Relaxed surfaces of GeAs (C2/m)

Miller indices refer to the conventional cell with roughly a = 16.5 Å, b = 3.8 Å, c = 9.8 Å, beta = 105.2°. A slab's termination, or an adsorbate's site, needn't be the most stable one. Unless it was free, the lattice is the bulk crystal's, which may come from another functional.

A (20-1) slab (12 As and 12 Ge atoms), relaxed in r2SCAN:
24
Lattice="3.7819 0 0 1.8909 11.0383 0 0 0 26.0628" pbc="T T F"
As 3.781 5.056 6.97
As 1.891 1.613 7.635
As 1.891 8.514 7.679
Ge 1.891 4.005 8.131
Ge 3.781 7.087 8.342
Ge 3.781 1.191 9.157
Ge 1.89 9.849 9.771
Ge 1.89 3.96 10.585
Ge 3.781 7.031 10.796
As 3.781 2.535 11.247
As 3.781 9.42 11.293
As 1.89 5.986 11.961
As 1.892 0.814 14.102
As 3.783 4.265 14.815
As 1.892 8.418 14.77
Ge 1.892 10.808 15.267
Ge 1.892 2.841 15.478
Ge 3.783 7.99 16.292
Ge 3.782 5.609 16.906
Ge 1.891 10.752 17.721
Ge 1.891 2.795 17.931
As 1.891 5.187 18.428
As 3.782 9.325 18.384
As 3.782 1.745 19.093

A (20-1) slab (12 As and 12 Ge atoms), relaxed in RPBE:
24
Lattice="3.7819 0 0 1.8909 11.0383 0 0 0 26.2099" pbc="T T F"
As 3.782 4.918 5.617
As 1.892 1.441 6.301
As 1.891 8.393 6.386
Ge 1.891 3.855 6.828
Ge 3.782 6.934 7.069
Ge 3.782 1.039 7.872
Ge 1.89 9.689 8.535
Ge 1.891 3.794 9.337
Ge 3.781 6.872 9.579
As 3.781 2.335 10.021
As 3.781 9.286 10.106
As 1.891 5.81 10.79
As 1.891 0.991 15.42
As 1.892 8.552 16.104
As 3.782 4.465 16.189
Ge 1.892 10.967 16.631
Ge 1.891 3.006 16.873
Ge 3.783 8.15 17.675
Ge 3.782 5.761 18.337
Ge 1.891 10.905 19.141
Ge 1.891 2.945 19.382
As 3.782 9.446 19.824
As 1.89 5.36 19.909
As 3.782 1.883 20.592

A (20-1) slab with CO2H added as an adsorbate (24 As, 1 C, 24 Ge, 1 H and 2 O atoms), relaxed in RPBE with the first 24 atoms held:
52
Lattice="7.5637 0 0 1.8909 11.0383 0 0 0 26.2099" pbc="T T F"
As 3.782 4.918 4.367
As 7.564 4.918 4.367
As 1.892 1.441 5.051
As 5.673 1.441 5.051
As 1.891 8.393 5.136
As 5.673 8.393 5.136
Ge 1.891 3.855 5.578
Ge 5.673 3.855 5.578
Ge 3.782 6.934 5.819
Ge 7.563 6.934 5.819
Ge 3.782 1.039 6.622
Ge 7.564 1.039 6.622
Ge 1.89 9.689 7.285
Ge 5.672 9.689 7.285
Ge 1.891 3.794 8.087
Ge 5.673 3.794 8.087
Ge 3.781 6.872 8.329
Ge 7.563 6.872 8.329
As 3.781 2.335 8.771
As 7.563 2.335 8.771
As 3.781 9.286 8.856
As 7.563 9.286 8.856
As 1.891 5.81 9.54
As 5.672 5.81 9.54
As 1.971 0.863 13.866
As 5.743 0.861 13.878
As 5.747 8.43 14.541
As 7.627 4.341 14.638
As 3.914 4.394 14.596
As 1.959 8.41 14.572
Ge 1.965 10.839 15.084
Ge 5.745 10.844 15.092
Ge 2.005 2.921 15.271
Ge 5.747 2.884 15.305
Ge 3.87 8.026 16.114
Ge 7.616 7.994 16.124
Ge 7.643 5.614 16.786
Ge 3.866 5.656 16.763
Ge 1.929 10.591 17.607
Ge 5.74 10.75 17.615
Ge 2.055 2.822 17.827
Ge 5.587 2.882 17.841
As 1.988 5.245 18.349
As 3.893 9.244 18.31
As 7.562 9.216 18.315
As 5.74 5.292 18.366
As 7.535 1.717 18.83
As 3.864 1.692 19.135
C 7.199 1.329 20.837
O 7.356 0.25 21.36
O 6.925 2.496 21.489
H 6.857 2.274 22.444

A (20-1) slab (24 As and 24 Ge atoms), relaxed in RPBE with the first 24 atoms held:
48
Lattice="7.5637 0 0 1.8909 11.0383 0 0 0 26.2099" pbc="T T F"
As 3.782 4.918 4.367
As 7.564 4.918 4.367
As 1.892 1.441 5.051
As 5.673 1.441 5.051
As 1.891 8.393 5.136
As 5.673 8.393 5.136
Ge 1.891 3.855 5.578
Ge 5.673 3.855 5.578
Ge 3.782 6.934 5.819
Ge 7.563 6.934 5.819
Ge 3.782 1.039 6.622
Ge 7.564 1.039 6.622
Ge 1.89 9.689 7.285
Ge 5.672 9.689 7.285
Ge 1.891 3.794 8.087
Ge 5.673 3.794 8.087
Ge 3.781 6.872 8.329
Ge 7.563 6.872 8.329
As 3.781 2.335 8.771
As 7.563 2.335 8.771
As 3.781 9.286 8.856
As 7.563 9.286 8.856
As 1.891 5.81 9.54
As 5.672 5.81 9.54
As 1.856 0.744 13.741
As 5.631 0.749 13.735
As 1.852 8.314 14.421
As 5.637 8.311 14.421
As 3.741 4.229 14.497
As 7.526 4.217 14.509
Ge 1.85 10.728 14.951
Ge 5.638 10.724 14.953
Ge 1.857 2.763 15.19
Ge 5.628 2.765 15.186
Ge 3.744 7.915 15.991
Ge 7.527 7.902 15.995
Ge 3.741 5.524 16.646
Ge 7.524 5.512 16.657
Ge 1.849 10.662 17.457
Ge 5.639 10.66 17.462
Ge 1.856 2.698 17.695
Ge 5.627 2.703 17.691
As 3.741 9.207 18.141
As 7.528 9.197 18.145
As 1.854 5.114 18.223
As 5.627 5.117 18.222
As 3.744 1.638 18.911
As 7.523 1.646 18.9

A (20-1) slab with CO2H added as an adsorbate (24 As, 1 C, 24 Ge, 1 H and 2 O atoms, net moment 1 μB), relaxed in RPBE with the first 24 atoms held:
52
Lattice="7.5637 0 0 1.8909 11.0383 0 0 0 26.2099" pbc="T T F"
As 3.782 4.918 4.367
As 7.564 4.918 4.367
As 1.892 1.441 5.051
As 5.673 1.441 5.051
As 1.891 8.393 5.136
As 5.673 8.393 5.136
Ge 1.891 3.855 5.578
Ge 5.673 3.855 5.578
Ge 3.782 6.934 5.819
Ge 7.563 6.934 5.819
Ge 3.782 1.039 6.622
Ge 7.564 1.039 6.622
Ge 1.89 9.689 7.285
Ge 5.672 9.689 7.285
Ge 1.891 3.794 8.087
Ge 5.673 3.794 8.087
Ge 3.781 6.872 8.329
Ge 7.563 6.872 8.329
As 3.781 2.335 8.771
As 7.563 2.335 8.771
As 3.781 9.286 8.856
As 7.563 9.286 8.856
As 1.891 5.81 9.54
As 5.672 5.81 9.54
As 1.922 0.929 13.955
As 5.707 0.931 13.96
As 1.924 8.51 14.649
As 5.709 8.516 14.615
As 3.825 4.424 14.684
As 7.591 4.422 14.681
Ge 1.924 10.921 15.17
Ge 5.705 10.93 15.186
Ge 1.927 2.971 15.362
Ge 5.707 2.961 15.381
Ge 3.836 8.114 16.197
Ge 7.578 8.117 16.202
Ge 3.821 5.713 16.838
Ge 7.593 5.714 16.831
Ge 1.928 10.875 17.693
Ge 1.918 2.882 17.865
Ge 5.717 2.877 17.895
As 1.922 5.304 18.396
As 5.711 5.301 18.407
As 3.652 9.254 18.422
As 7.765 9.256 18.427
Ge 5.709 10.595 18.826
As 7.612 1.849 19.134
As 3.805 2.033 19.225
O 5.506 10.121 20.717
O 7.535 11.015 21.247
C 6.488 10.45 21.547
H 6.252 10.145 22.589

A (20-1) slab with CO2H added as an adsorbate (24 As, 1 C, 24 Ge, 1 H and 2 O atoms, net moment 1 μB), relaxed in RPBE with the first 24 atoms held:
52
Lattice="7.5637 0 0 1.8909 11.0383 0 0 0 26.2099" pbc="T T F"
As 3.782 4.918 4.367
As 7.564 4.918 4.367
As 1.892 1.441 5.051
As 5.673 1.441 5.051
As 1.891 8.393 5.136
As 5.673 8.393 5.136
Ge 1.891 3.855 5.578
Ge 5.673 3.855 5.578
Ge 3.782 6.934 5.819
Ge 7.563 6.934 5.819
Ge 3.782 1.039 6.622
Ge 7.564 1.039 6.622
Ge 1.89 9.689 7.285
Ge 5.672 9.689 7.285
Ge 1.891 3.794 8.087
Ge 5.673 3.794 8.087
Ge 3.781 6.872 8.329
Ge 7.563 6.872 8.329
As 3.781 2.335 8.771
As 7.563 2.335 8.771
As 3.781 9.286 8.856
As 7.563 9.286 8.856
As 1.891 5.81 9.54
As 5.672 5.81 9.54
As 1.915 0.875 13.855
As 5.701 0.879 13.851
As 1.898 8.435 14.504
As 5.706 8.433 14.509
As 3.801 4.349 14.614
As 7.592 4.351 14.604
Ge 1.92 10.846 15.054
Ge 5.696 10.848 15.052
Ge 1.912 2.892 15.307
Ge 5.699 2.901 15.298
Ge 3.798 8.013 16.059
Ge 7.586 8.033 16.09
Ge 3.8 5.641 16.766
Ge 7.59 5.645 16.754
Ge 1.874 10.838 17.577
Ge 5.741 10.849 17.575
Ge 1.912 2.839 17.817
Ge 5.7 2.856 17.806
As 7.584 9.335 18.241
As 3.806 9.4 18.178
As 1.908 5.253 18.338
As 5.699 5.268 18.33
As 3.817 1.804 19.039
As 7.578 1.794 19.04
O 3.528 8.019 20.095
O 3.794 10.155 20.839
C 3.62 8.932 21
H 3.526 8.53 22.039

A (20-1) slab with CO2H added as an adsorbate (24 As, 1 C, 24 Ge, 1 H and 2 O atoms), relaxed in RPBE with the first 24 atoms held:
52
Lattice="7.5637 0 0 1.8909 11.0383 0 0 0 26.2099" pbc="T T F"
As 3.782 4.918 4.367
As 7.564 4.918 4.367
As 1.892 1.441 5.051
As 5.673 1.441 5.051
As 1.891 8.393 5.136
As 5.673 8.393 5.136
Ge 1.891 3.855 5.578
Ge 5.673 3.855 5.578
Ge 3.782 6.934 5.819
Ge 7.563 6.934 5.819
Ge 3.782 1.039 6.622
Ge 7.564 1.039 6.622
Ge 1.89 9.689 7.285
Ge 5.672 9.689 7.285
Ge 1.891 3.794 8.087
Ge 5.673 3.794 8.087
Ge 3.781 6.872 8.329
Ge 7.563 6.872 8.329
As 3.781 2.335 8.771
As 7.563 2.335 8.771
As 3.781 9.286 8.856
As 7.563 9.286 8.856
As 1.891 5.81 9.54
As 5.672 5.81 9.54
As 1.841 0.806 13.796
As 5.609 0.811 13.791
As 1.831 8.32 14.415
As 5.621 8.379 14.429
As 3.714 4.263 14.552
As 7.508 4.272 14.563
Ge 9.395 10.738 14.94
Ge 5.62 10.78 15.007
Ge 5.619 2.82 15.246
Ge 1.821 2.812 15.255
Ge 3.729 7.964 15.993
Ge 7.503 7.955 16.005
Ge 3.721 5.588 16.675
Ge 7.5 5.576 16.701
Ge 1.841 10.672 17.476
Ge 5.619 10.704 17.514
Ge 1.866 2.796 17.783
Ge 5.58 2.802 17.767
As 3.729 9.222 18.165
As 7.511 9.226 18.168
As 1.842 5.215 18.269
As 5.594 5.213 18.269
As 7.498 1.753 18.938
As 3.731 1.683 18.984
O 7.353 2.956 20.787
O 1.07 1.199 21.453
C 0.458 2.257 21.656
H 8.006 2.707 22.677

A (20-1) slab with CO2H added as an adsorbate (24 As, 1 C, 24 Ge, 1 H and 2 O atoms, net moment 1 μB), relaxed in RPBE with the first 24 atoms held:
52
Lattice="7.5637 0 0 1.8909 11.0383 0 0 0 26.2099" pbc="T T F"
As 3.782 4.918 4.367
As 7.564 4.918 4.367
As 1.892 1.441 5.051
As 5.673 1.441 5.051
As 1.891 8.393 5.136
As 5.673 8.393 5.136
Ge 1.891 3.855 5.578
Ge 5.673 3.855 5.578
Ge 3.782 6.934 5.819
Ge 7.563 6.934 5.819
Ge 3.782 1.039 6.622
Ge 7.564 1.039 6.622
Ge 1.89 9.689 7.285
Ge 5.672 9.689 7.285
Ge 1.891 3.794 8.087
Ge 5.673 3.794 8.087
Ge 3.781 6.872 8.329
Ge 7.563 6.872 8.329
As 3.781 2.335 8.771
As 7.563 2.335 8.771
As 3.781 9.286 8.856
As 7.563 9.286 8.856
As 1.891 5.81 9.54
As 5.672 5.81 9.54
As 1.843 0.808 13.8
As 5.613 0.813 13.796
As 1.833 8.331 14.428
As 5.623 8.378 14.439
As 3.72 4.26 14.559
As 7.511 4.272 14.569
Ge 9.398 10.746 14.953
Ge 5.622 10.781 15.011
Ge 1.825 2.812 15.261
Ge 5.624 2.819 15.254
Ge 3.731 7.966 16.003
Ge 7.506 7.957 16.015
Ge 3.725 5.589 16.682
Ge 7.504 5.578 16.708
Ge 1.842 10.673 17.482
Ge 5.621 10.71 17.518
Ge 1.872 2.795 17.786
Ge 5.584 2.802 17.773
As 3.734 9.228 18.173
As 7.51 9.232 18.176
As 1.847 5.214 18.275
As 5.598 5.214 18.276
As 7.505 1.749 18.935
As 3.735 1.685 18.992
O 7.398 2.985 20.785
O 1.112 1.224 21.454
C 0.517 2.294 21.65
H 0.539 2.769 22.66
